Relaxed structures: F-43m CdTe(100) on P-3m1 AgScSe2(10-10)

6 cells of CdTe(100) on 5 of AgScSe2(10-10), with [010] along [0001]; the film is strained by +1.0% and −0.8% in the plane and +0.0% along its normal. The learned potential PET-MAD placed the film on the substrate, for up to three pairs of terminations. DFT then relaxed up to 6 Å on each side of the interface, with the rest of the substrate held and the rest of the film rigid, and the same atoms of each slab alone.

The interface (35 Ag, 42 Cd, 35 Sc, 70 Se and 42 Te atoms), relaxed in r2SCAN+rVV10:
224
Lattice="0 6.591 0 -19.4254 0 0 0 0 60.48" pbc="T T F"
Se -17.483 1.601 7.079
Se -13.598 1.601 7.079
Se -9.712 1.601 7.079
Se -5.827 1.601 7.079
Se -1.942 1.601 7.079
Sc -15.542 2.927 8.262
Sc -11.656 2.927 8.262
Sc -7.771 2.927 8.262
Sc -3.886 2.927 8.262
Sc -0.001 2.927 8.262
Ag -15.544 6.527 8.319
Ag -11.659 6.527 8.319
Ag -7.774 6.527 8.319
Ag -3.889 6.527 8.319
Ag -0.004 6.527 8.319
Se -17.485 4.685 9.174
Se -13.6 4.685 9.174
Se -9.715 4.685 9.174
Se -5.83 4.685 9.174
Se -1.944 4.685 9.174
Se -15.54 1.694 10.558
Se -11.655 1.694 10.558
Se -7.77 1.694 10.558
Se -3.885 1.694 10.558
Se 0 1.694 10.558
Ag -17.485 6.482 11.497
Ag -13.6 6.482 11.497
Ag -9.715 6.482 11.497
Ag -5.83 6.482 11.497
Ag -1.945 6.482 11.497
Sc -17.483 3.292 11.558
Sc -13.598 3.292 11.558
Sc -9.713 3.292 11.558
Sc -5.828 3.292 11.558
Sc -1.943 3.292 11.558
Se -15.54 4.833 12.671
Se -11.655 4.833 12.671
Se -7.77 4.833 12.671
Se -3.885 4.833 12.671
Se 0 4.833 12.671
Se -17.483 1.758 13.792
Se -13.598 1.758 13.792
Se -9.713 1.758 13.792
Se -5.828 1.758 13.792
Se -1.942 1.758 13.792
Ag -15.54 0 14.914
Ag -11.655 0 14.914
Ag -7.77 0 14.914
Ag -3.885 0 14.914
Ag 0 0 14.914
Sc -15.54 3.295 14.914
Sc -11.655 3.295 14.914
Sc -7.77 3.295 14.914
Sc -3.885 3.295 14.914
Sc 0 3.295 14.914
Se -17.483 4.833 16.035
Se -13.598 4.833 16.035
Se -9.713 4.833 16.035
Se -5.828 4.833 16.035
Se -1.942 4.833 16.035
Se -15.54 1.758 17.157
Se -11.655 1.758 17.157
Se -7.77 1.758 17.157
Se -3.885 1.758 17.157
Se 0 1.758 17.157
Ag -17.483 0 18.278
Ag -13.598 0 18.278
Ag -9.713 0 18.278
Ag -5.828 0 18.278
Ag -1.942 0 18.278
Sc -17.483 3.295 18.278
Sc -13.598 3.295 18.278
Sc -9.713 3.295 18.278
Sc -5.828 3.295 18.278
Sc -1.942 3.295 18.278
Se -15.54 4.833 19.4
Se -11.655 4.833 19.4
Se -7.77 4.833 19.4
Se -3.885 4.833 19.4
Se 0 4.833 19.4
Se -17.483 1.758 20.521
Se -13.598 1.758 20.521
Se -9.713 1.758 20.521
Se -5.828 1.758 20.521
Se -1.942 1.758 20.521
Ag -15.54 0 21.643
Ag -11.655 0 21.643
Ag -7.77 0 21.643
Ag -3.885 0 21.643
Ag 0 0 21.643
Sc -15.54 3.295 21.643
Sc -11.655 3.295 21.643
Sc -7.77 3.295 21.643
Sc -3.885 3.295 21.643
Sc 0 3.295 21.643
Se -17.483 4.833 22.764
Se -13.598 4.833 22.764
Se -9.713 4.833 22.764
Se -5.828 4.833 22.764
Se -1.942 4.833 22.764
Se -15.54 1.758 23.886
Se -11.655 1.758 23.886
Se -7.77 1.758 23.886
Se -3.885 1.758 23.886
Se 0 1.758 23.886
Sc -17.485 3.264 24.973
Sc -9.726 3.306 24.974
Sc -5.814 3.26 24.988
Sc -1.958 3.281 24.994
Ag -17.397 6.576 24.955
Ag -5.747 6.589 24.974
Ag -2.032 6.578 25.039
Sc -13.563 3.291 25.063
Ag -13.593 6.578 25.087
Ag -9.827 6.57 25.054
Se -19.421 4.875 26.01
Se -7.723 4.866 25.997
Se -15.544 4.77 26.228
Se -3.897 4.764 26.201
Se -11.663 4.827 26.251
Se -17.621 1.709 27.178
Se -5.883 1.668 27.249
Se -1.937 1.734 27.231
Se -9.66 1.802 27.161
Se -13.597 1.783 27.308
Sc -7.716 3.379 28.134
Sc -0.048 3.381 28.13
Ag -7.984 6.538 28.206
Ag -15.864 6.388 28.29
Ag -0.204 6.482 28.316
Sc -15.666 3.139 28.465
Sc -11.511 3.199 28.479
Sc -3.898 3.159 28.483
Ag -4.184 6.321 28.465
Ag -12.436 6.367 28.707
Se -9.487 4.703 29.491
Se -17.679 4.547 29.62
Se -1.855 4.669 29.562
Se -5.916 4.529 29.706
Se -13.636 4.386 29.995
Te -10.939 1.274 30.501
Te -15.995 1.303 30.606
Te -3.659 1.36 30.639
Cd -18.1 2.776 31.725
Cd -9.057 6.192 31.747
Cd -5.528 2.982 31.881
Cd -2.16 5.956 31.895
Cd -14.782 5.84 32.005
Cd -12.324 3.054 32.051
Te -7.211 1.171 33.296
Te -0.487 1.211 33.314
Te -16.744 4.504 33.528
Te -10.393 4.485 33.543
Te -3.855 4.503 33.602
Te -13.576 1.168 33.719
Cd -8.684 2.821 35.099
Cd -2.146 2.781 35.08
Cd -18.401 6.196 35.107
Cd -5.527 6.248 35.084
Cd -15.217 2.881 35.195
Cd -11.877 6.144 35.21
Te -16.781 1.211 36.754
Te -10.306 1.211 36.754
Te -3.831 1.211 36.754
Te -13.544 4.506 36.754
Te -7.069 4.506 36.754
Te -0.594 4.506 36.754
Cd -18.4 2.859 38.386
Cd -11.925 2.859 38.386
Cd -5.45 2.859 38.386
Cd -15.163 6.154 38.386
Cd -8.687 6.154 38.386
Cd -2.212 6.154 38.386
Te -13.544 1.211 40.018
Te -7.069 1.211 40.018
Te -0.594 1.211 40.018
Te -16.781 4.506 40.018
Te -10.306 4.506 40.018
Te -3.831 4.506 40.018
Cd -15.163 2.859 41.65
Cd -8.687 2.859 41.65
Cd -2.212 2.859 41.65
Cd -18.4 6.154 41.65
Cd -11.925 6.154 41.65
Cd -5.45 6.154 41.65
Te -16.781 1.211 43.282
Te -10.306 1.211 43.282
Te -3.831 1.211 43.282
Te -13.544 4.506 43.282
Te -7.069 4.506 43.282
Te -0.594 4.506 43.282
Cd -18.4 2.859 44.914
Cd -11.925 2.859 44.914
Cd -5.45 2.859 44.914
Cd -15.163 6.154 44.914
Cd -8.687 6.154 44.914
Cd -2.212 6.154 44.914
Te -13.544 1.211 46.546
Te -7.069 1.211 46.546
Te -0.594 1.211 46.546
Te -16.781 4.506 46.546
Te -10.306 4.506 46.546
Te -3.831 4.506 46.546
Cd -15.174 2.879 48.164
Cd -8.699 2.879 48.164
Cd -2.224 2.879 48.164
Cd -18.383 6.135 48.167
Cd -11.908 6.135 48.167
Cd -5.433 6.135 48.167
Te -16.779 1.212 49.804
Te -10.304 1.212 49.804
Te -3.829 1.212 49.804
Te -13.545 4.508 49.822
Te -7.07 4.508 49.822
Te -0.595 4.508 49.822
Cd -18.824 2.433 51.335
Cd -12.349 2.433 51.335
Cd -5.874 2.433 51.335
Cd -14.743 6.575 51.336
Cd -8.268 6.575 51.336
Cd -1.793 6.575 51.336
Te -13.54 1.198 53.401
Te -7.065 1.198 53.401
Te -0.59 1.198 53.401

The strained slab of F-43m CdTe(100) alone (42 Cd and 42 Te atoms), relaxed in r2SCAN+rVV10:
84
Lattice="0 6.591 0 -19.4254 0 0 0 0 38.4" pbc="T T F"
Te -16.844 1.161 7.449
Te -10.37 1.159 7.449
Te -3.897 1.157 7.45
Cd -15.573 0.018 9.505
Cd -9.097 0.018 9.505
Cd -2.622 0.02 9.505
Cd -17.96 2.463 9.501
Cd -11.484 2.462 9.501
Cd -5.009 2.463 9.501
Te -13.538 1.234 11.045
Te -7.063 1.234 11.045
Te -0.588 1.235 11.045
Te -16.771 4.523 11.028
Te -10.296 4.523 11.027
Te -3.82 4.523 11.027
Cd -15.156 2.882 12.681
Cd -8.681 2.882 12.681
Cd -2.206 2.883 12.681
Cd -18.417 6.144 12.675
Cd -11.942 6.143 12.674
Cd -5.467 6.144 12.674
Te -16.783 1.217 14.302
Te -10.308 1.217 14.302
Te -3.833 1.217 14.302
Te -13.546 4.513 14.302
Te -7.071 4.513 14.302
Te -0.596 4.513 14.302
Cd -18.402 2.865 15.934
Cd -11.927 2.865 15.934
Cd -5.452 2.865 15.934
Cd -15.165 6.16 15.934
Cd -8.689 6.16 15.934
Cd -2.214 6.16 15.934
Te -13.546 1.217 17.565
Te -7.071 1.217 17.565
Te -0.596 1.217 17.565
Te -16.783 4.513 17.565
Te -10.308 4.513 17.565
Te -3.833 4.513 17.565
Cd -15.165 2.865 19.197
Cd -8.689 2.865 19.197
Cd -2.214 2.865 19.197
Cd -18.402 6.16 19.197
Cd -11.927 6.16 19.197
Cd -5.452 6.16 19.197
Te -16.783 1.217 20.829
Te -10.308 1.217 20.829
Te -3.833 1.217 20.829
Te -13.546 4.513 20.829
Te -7.071 4.513 20.829
Te -0.596 4.513 20.829
Cd -18.402 2.865 22.461
Cd -11.927 2.865 22.461
Cd -5.452 2.865 22.461
Cd -15.165 6.16 22.461
Cd -8.689 6.16 22.461
Cd -2.214 6.16 22.461
Te -13.546 1.217 24.093
Te -7.071 1.217 24.093
Te -0.596 1.217 24.093
Te -16.783 4.513 24.093
Te -10.308 4.513 24.093
Te -3.833 4.513 24.093
Cd -15.176 2.885 25.712
Cd -8.701 2.885 25.712
Cd -2.226 2.885 25.712
Cd -18.385 6.141 25.714
Cd -11.91 6.141 25.714
Cd -5.434 6.141 25.714
Te -16.781 1.218 27.352
Te -10.306 1.218 27.352
Te -3.831 1.218 27.352
Te -13.547 4.515 27.369
Te -7.072 4.515 27.369
Te -0.597 4.515 27.369
Cd -18.826 2.439 28.883
Cd -12.351 2.439 28.883
Cd -5.876 2.439 28.883
Cd -14.745 6.581 28.883
Cd -8.27 6.581 28.883
Cd -1.795 6.581 28.883
Te -13.542 1.204 30.949
Te -7.067 1.204 30.949
Te -0.592 1.204 30.949

The interface (35 Ag, 42 Cd, 35 Sc, 70 Se and 42 Te atoms), relaxed in r2SCAN+rVV10:
224
Lattice="0 6.591 0 -19.4254 0 0 0 0 60.48" pbc="T T F"
Se -17.483 1.601 7.707
Se -13.598 1.601 7.707
Se -9.712 1.601 7.707
Se -5.827 1.601 7.707
Se -1.942 1.601 7.707
Sc -15.542 2.927 8.89
Sc -11.656 2.927 8.89
Sc -7.771 2.927 8.89
Sc -3.886 2.927 8.89
Sc -0.001 2.927 8.89
Ag -15.544 6.527 8.948
Ag -11.659 6.527 8.948
Ag -7.774 6.527 8.948
Ag -3.889 6.527 8.948
Ag -0.004 6.527 8.948
Se -17.485 4.685 9.802
Se -13.6 4.685 9.802
Se -9.715 4.685 9.802
Se -5.83 4.685 9.802
Se -1.944 4.685 9.802
Se -15.54 1.694 11.186
Se -11.655 1.694 11.186
Se -7.77 1.694 11.186
Se -3.885 1.694 11.186
Se 0 1.694 11.186
Ag -17.485 6.482 12.126
Ag -13.6 6.482 12.126
Ag -9.715 6.482 12.126
Ag -5.83 6.482 12.126
Ag -1.945 6.482 12.126
Sc -17.483 3.292 12.187
Sc -13.598 3.292 12.187
Sc -9.713 3.292 12.187
Sc -5.828 3.292 12.187
Sc -1.943 3.292 12.187
Se -15.54 4.833 13.299
Se -11.655 4.833 13.299
Se -7.77 4.833 13.299
Se -3.885 4.833 13.299
Se 0 4.833 13.299
Se -17.483 1.758 14.421
Se -13.598 1.758 14.421
Se -9.713 1.758 14.421
Se -5.828 1.758 14.421
Se -1.942 1.758 14.421
Ag -15.54 0 15.542
Ag -11.655 0 15.542
Ag -7.77 0 15.542
Ag -3.885 0 15.542
Ag 0 0 15.542
Sc -15.54 3.295 15.542
Sc -11.655 3.295 15.542
Sc -7.77 3.295 15.542
Sc -3.885 3.295 15.542
Sc 0 3.295 15.542
Se -17.483 4.833 16.664
Se -13.598 4.833 16.664
Se -9.713 4.833 16.664
Se -5.828 4.833 16.664
Se -1.942 4.833 16.664
Se -15.54 1.758 17.785
Se -11.655 1.758 17.785
Se -7.77 1.758 17.785
Se -3.885 1.758 17.785
Se 0 1.758 17.785
Ag -17.483 0 18.907
Ag -13.598 0 18.907
Ag -9.713 0 18.907
Ag -5.828 0 18.907
Ag -1.942 0 18.907
Sc -17.483 3.295 18.907
Sc -13.598 3.295 18.907
Sc -9.713 3.295 18.907
Sc -5.828 3.295 18.907
Sc -1.942 3.295 18.907
Se -15.54 4.833 20.028
Se -11.655 4.833 20.028
Se -7.77 4.833 20.028
Se -3.885 4.833 20.028
Se 0 4.833 20.028
Se -17.483 1.758 21.15
Se -13.598 1.758 21.15
Se -9.713 1.758 21.15
Se -5.828 1.758 21.15
Se -1.942 1.758 21.15
Ag -15.54 0 22.271
Ag -11.655 0 22.271
Ag -7.77 0 22.271
Ag -3.885 0 22.271
Ag 0 0 22.271
Sc -15.54 3.295 22.271
Sc -11.655 3.295 22.271
Sc -7.77 3.295 22.271
Sc -3.885 3.295 22.271
Sc 0 3.295 22.271
Se -17.483 4.833 23.393
Se -13.598 4.833 23.393
Se -9.713 4.833 23.393
Se -5.828 4.833 23.393
Se -1.942 4.833 23.393
Se -15.54 1.758 24.514
Se -11.655 1.758 24.514
Se -7.77 1.758 24.514
Se -3.885 1.758 24.514
Se 0 1.758 24.514
Sc -17.508 3.328 25.588
Sc -13.595 3.306 25.595
Sc -9.711 3.325 25.597
Sc -5.824 3.315 25.578
Sc -1.926 3.332 25.612
Ag -5.795 0.115 25.71
Ag -13.594 0.124 25.775
Ag -9.739 0.139 25.807
Ag -17.47 0.157 25.816
Ag -1.965 0.193 25.944
Se -15.531 4.88 26.613
Se -7.756 4.931 26.577
Se -3.896 4.878 26.643
Se 0.001 4.965 26.574
Se -11.667 4.896 26.653
Se -17.555 1.93 28.034
Se -13.602 1.877 28.009
Se -9.698 1.938 28.02
Se -5.824 1.912 27.974
Se -1.895 1.952 28.08
Ag -15.521 0.136 28.849
Sc -7.751 3.689 28.84
Sc -19.379 3.788 28.847
Ag -3.951 0.144 28.873
Sc -15.632 3.617 28.893
Sc -11.601 3.621 28.921
Ag -7.637 0.197 28.981
Sc -3.904 3.613 28.952
Ag -11.801 0.166 29.081
Ag -19.385 0.588 29.944
Se -1.947 5.138 29.871
Se -17.455 5.165 29.947
Se -9.682 5.217 29.877
Se -13.609 4.844 30.045
Se -5.853 4.956 30.061
Cd -8.711 5.271 32.538
Cd -14.823 5.146 32.572
Cd -2.065 5.235 32.617
Te -6.83 0.565 32.905
Te -0.197 0.593 32.866
Te -3.922 3.315 32.943
Te -13.144 0.605 33.02
Te -16.698 3.261 32.983
Te -10.435 3.266 33.058
Cd -18.151 5.197 34.475
Cd -5.37 5.279 34.503
Cd -2.077 1.986 34.641
Cd -11.774 5.257 34.602
Cd -8.536 1.945 34.709
Cd -14.96 1.906 34.762
Te -3.674 0.251 36.213
Te -0.405 3.638 36.209
Te -16.655 0.233 36.261
Te -10.148 0.258 36.293
Te -13.366 3.631 36.303
Te -6.89 3.63 36.259
Cd -18.24 1.936 37.881
Cd -11.765 1.936 37.881
Cd -5.29 1.936 37.881
Cd -15.003 5.231 37.881
Cd -8.527 5.231 37.881
Cd -2.052 5.231 37.881
Te -13.384 0.288 39.513
Te -6.909 0.288 39.513
Te -0.434 0.288 39.513
Te -16.621 3.583 39.513
Te -10.146 3.583 39.513
Te -3.671 3.583 39.513
Cd -15.003 1.936 41.144
Cd -8.527 1.936 41.144
Cd -2.052 1.936 41.144
Cd -18.24 5.231 41.144
Cd -11.765 5.231 41.144
Cd -5.29 5.231 41.144
Te -16.621 0.288 42.776
Te -10.146 0.288 42.776
Te -3.671 0.288 42.776
Te -13.384 3.583 42.776
Te -6.909 3.583 42.776
Te -0.434 3.583 42.776
Cd -18.24 1.936 44.408
Cd -11.765 1.936 44.408
Cd -5.29 1.936 44.408
Cd -15.003 5.231 44.408
Cd -8.527 5.231 44.408
Cd -2.052 5.231 44.408
Te -13.384 0.288 46.04
Te -6.909 0.288 46.04
Te -0.434 0.288 46.04
Te -16.621 3.583 46.04
Te -10.146 3.583 46.04
Te -3.671 3.583 46.04
Cd -15.003 1.936 47.672
Cd -8.527 1.936 47.672
Cd -2.052 1.936 47.672
Cd -18.24 5.231 47.672
Cd -11.765 5.231 47.672
Cd -5.29 5.231 47.672
Te -16.63 0.277 49.294
Te -10.155 0.277 49.294
Te -3.68 0.277 49.294
Te -13.369 3.589 49.295
Te -6.894 3.589 49.295
Te -0.418 3.589 49.295
Cd -18.233 1.934 50.946
Cd -11.758 1.934 50.946
Cd -5.283 1.934 50.946
Cd -15.002 5.224 50.937
Cd -8.527 5.224 50.937
Cd -2.052 5.224 50.937
Te -13.614 0.51 52.612
Te -7.139 0.51 52.612
Te -0.664 0.51 52.612
Te -16.392 3.359 52.623
Te -9.917 3.359 52.623
Te -3.442 3.359 52.623
Cd -18.246 5.226 52.639
Cd -11.771 5.226 52.639
Cd -5.296 5.226 52.639

The strained slab of F-43m CdTe(100) alone (42 Cd and 42 Te atoms), relaxed in r2SCAN+rVV10:
84
Lattice="0 6.591 0 -19.4254 0 0 0 0 33.6" pbc="T T F"
Cd -14.999 5.273 6.935
Cd -8.524 5.271 6.935
Cd -2.049 5.271 6.936
Te -6.674 0.549 6.965
Te -0.199 0.549 6.965
Te -13.149 0.55 6.964
Te -16.847 3.401 6.96
Te -10.373 3.4 6.96
Te -3.897 3.401 6.96
Cd -15.004 1.971 8.631
Cd -8.529 1.971 8.631
Cd -2.054 1.971 8.631
Cd -18.241 5.265 8.645
Cd -11.766 5.265 8.644
Cd -5.291 5.264 8.644
Te -16.606 0.311 10.283
Te -10.131 0.311 10.283
Te -3.656 0.311 10.283
Te -13.393 3.621 10.284
Te -6.918 3.621 10.284
Te -0.443 3.621 10.284
Cd -18.231 1.971 11.906
Cd -11.756 1.971 11.906
Cd -5.281 1.971 11.906
Cd -14.993 5.266 11.906
Cd -8.518 5.266 11.906
Cd -2.043 5.266 11.906
Te -13.374 0.323 13.538
Te -6.899 0.323 13.538
Te -0.424 0.323 13.538
Te -16.612 3.618 13.538
Te -10.137 3.618 13.538
Te -3.662 3.618 13.538
Cd -14.993 1.971 15.17
Cd -8.518 1.971 15.17
Cd -2.043 1.971 15.17
Cd -18.231 5.266 15.17
Cd -11.756 5.266 15.17
Cd -5.281 5.266 15.17
Te -16.612 0.323 16.802
Te -10.137 0.323 16.802
Te -3.662 0.323 16.802
Te -13.374 3.618 16.802
Te -6.899 3.618 16.802
Te -0.424 3.618 16.802
Cd -18.231 1.971 18.433
Cd -11.756 1.971 18.433
Cd -5.281 1.971 18.433
Cd -14.993 5.266 18.433
Cd -8.518 5.266 18.433
Cd -2.043 5.266 18.433
Te -13.374 0.323 20.065
Te -6.899 0.323 20.065
Te -0.424 0.323 20.065
Te -16.612 3.618 20.065
Te -10.137 3.618 20.065
Te -3.662 3.618 20.065
Cd -14.993 1.971 21.697
Cd -8.518 1.971 21.697
Cd -2.043 1.971 21.697
Cd -18.231 5.266 21.697
Cd -11.756 5.266 21.697
Cd -5.281 5.266 21.697
Te -16.62 0.312 23.32
Te -10.145 0.312 23.32
Te -3.67 0.312 23.32
Te -13.359 3.624 23.32
Te -6.884 3.624 23.32
Te -0.409 3.624 23.32
Cd -18.224 1.969 24.971
Cd -11.748 1.969 24.971
Cd -5.273 1.969 24.971
Cd -14.992 5.259 24.962
Cd -8.517 5.259 24.962
Cd -2.042 5.259 24.962
Te -13.605 0.545 26.637
Te -7.13 0.545 26.637
Te -0.655 0.545 26.637
Te -16.383 3.394 26.648
Te -9.908 3.394 26.648
Te -3.433 3.394 26.648
Cd -18.236 5.261 26.665
Cd -11.761 5.261 26.665
Cd -5.286 5.261 26.665
